Relaxed point defects in IrSr2O4 (I41/acd)

Each is one defect in a periodic cell, named by the atoms that it adds and removes. Nearby atoms may have rearranged, and its site needn't be the most stable one. Unless it was free, the lattice is the bulk crystal's, which may come from another functional.

One O vacancy (Ir16O63Sr32, net moment 15.2 μB), relaxed in r2SCAN:
111
Lattice="-2.7374 -2.7374 12.9614 -2.7374 8.2123 12.9614 -8.2123 2.7374 -12.9614" pbc="T T T"
Sr -8.217 4.109 -7.768
O -5.481 1.385 -5.322
O -8.233 4.083 -5.31
Sr -8.239 1.358 -5.192
Ir -8.221 4.099 -3.251
O -9.888 5.164 -3.256
O -7.152 5.772 -3.256
Ir -5.491 1.365 -3.243
O -9.294 2.428 -3.238
O -3.833 2.445 -3.211
O -6.553 3.034 -3.238
O -9.298 7.912 -3.224
Sr -2.753 1.346 -1.301
Sr -8.226 1.363 -1.316
Sr -5.459 4.084 -1.299
Sr -8.207 6.849 -1.302
O -5.508 1.351 -1.166
O -8.207 4.115 -1.198
O -2.748 1.354 1.167
O -8.34 1.473 1.158
O -10.846 3.975 1.156
Sr -8.192 4.123 1.24
O -5.493 4.103 1.166
O -8.209 6.83 1.166
O -10.966 9.568 1.165
Sr -10.95 1.365 1.273
Sr -5.528 1.358 1.342
Sr -10.954 6.787 1.335
O -3.852 -0.3 3.229
O -9.431 -0.117 3.233
O -6.656 0.256 3.239
O -1.086 0.284 3.233
Ir -2.742 1.346 3.236
Ir -8.436 1.56 3.237
O -4.403 2.449 3.239
O -7.157 3.023 3.241
Ir -10.762 3.887 3.235
Ir -5.501 4.108 3.238
O -3.816 5.117 3.228
O -9.291 5.16 3.233
O -6.525 5.795 3.241
Ir -8.211 6.82 3.238
O -9.87 7.917 3.234
O -7.202 8.506 3.246
Ir -10.973 9.577 3.235
Sr -5.534 1.363 5.137
Sr -2.681 4.069 5.136
Sr -10.961 6.792 5.133
Sr -8.254 9.651 5.141
Sr -8.195 4.13 5.235
Sr -5.478 6.851 5.192
O -2.751 1.351 5.304
O -8.344 1.476 5.315
O -10.846 3.983 5.313
O -5.49 4.11 5.31
O -8.217 6.829 5.311
O -10.966 9.573 5.303
O -2.749 -1.383 7.637
O -5.512 1.356 7.642
O -2.724 4.102 7.635
O -10.964 6.814 7.641
O -8.203 4.118 7.676
O -5.488 6.834 7.655
Sr -5.507 -1.358 7.784
Sr -8.237 1.388 7.79
Sr -2.761 1.363 7.77
Sr -10.955 4.098 7.785
Sr -5.469 4.108 7.779
Sr -8.237 6.863 7.781
Ir -2.754 -1.385 9.706
O -3.825 0.279 9.699
Ir -5.484 1.359 9.718
O -7.143 2.441 9.736
O -4.394 3.009 9.692
Ir -8.214 4.106 9.731
Ir -2.74 4.093 9.715
O -6.537 5.156 9.737
O -9.287 5.771 9.729
O -3.822 5.757 9.715
Ir -10.96 6.837 9.718
Ir -5.486 6.834 9.722
O -12.632 7.9 9.709
O -7.149 7.911 9.722
O -9.887 8.499 9.689
O -4.429 8.509 9.703
Sr -2.729 1.335 11.641
Sr -5.461 4.076 11.655
Sr -8.226 6.847 11.663
Sr -2.742 6.819 11.655
O -2.763 -1.393 11.769
O -5.454 1.36 11.797
O -8.221 4.1 11.794
O -2.75 4.076 11.79
O -5.483 6.835 11.792
O -10.959 6.861 11.797
O -5.473 4.062 14.137
O -8.261 6.84 14.141
Sr -8.205 4.106 14.25
Sr -5.407 1.328 14.294
Sr -5.475 6.833 14.274
Sr -10.987 6.903 14.298
O -4.231 0.154 16.201
O -3.845 2.924 16.193
Ir -5.488 4.061 16.197
O -7.12 5.196 16.202
O -4.404 5.728 16.204
Ir -8.255 6.83 16.2
Sr -5.487 6.839 18.12
O -5.478 4.054 18.257
O -8.257 6.845 18.261
Sr -5.48 4.084 20.736
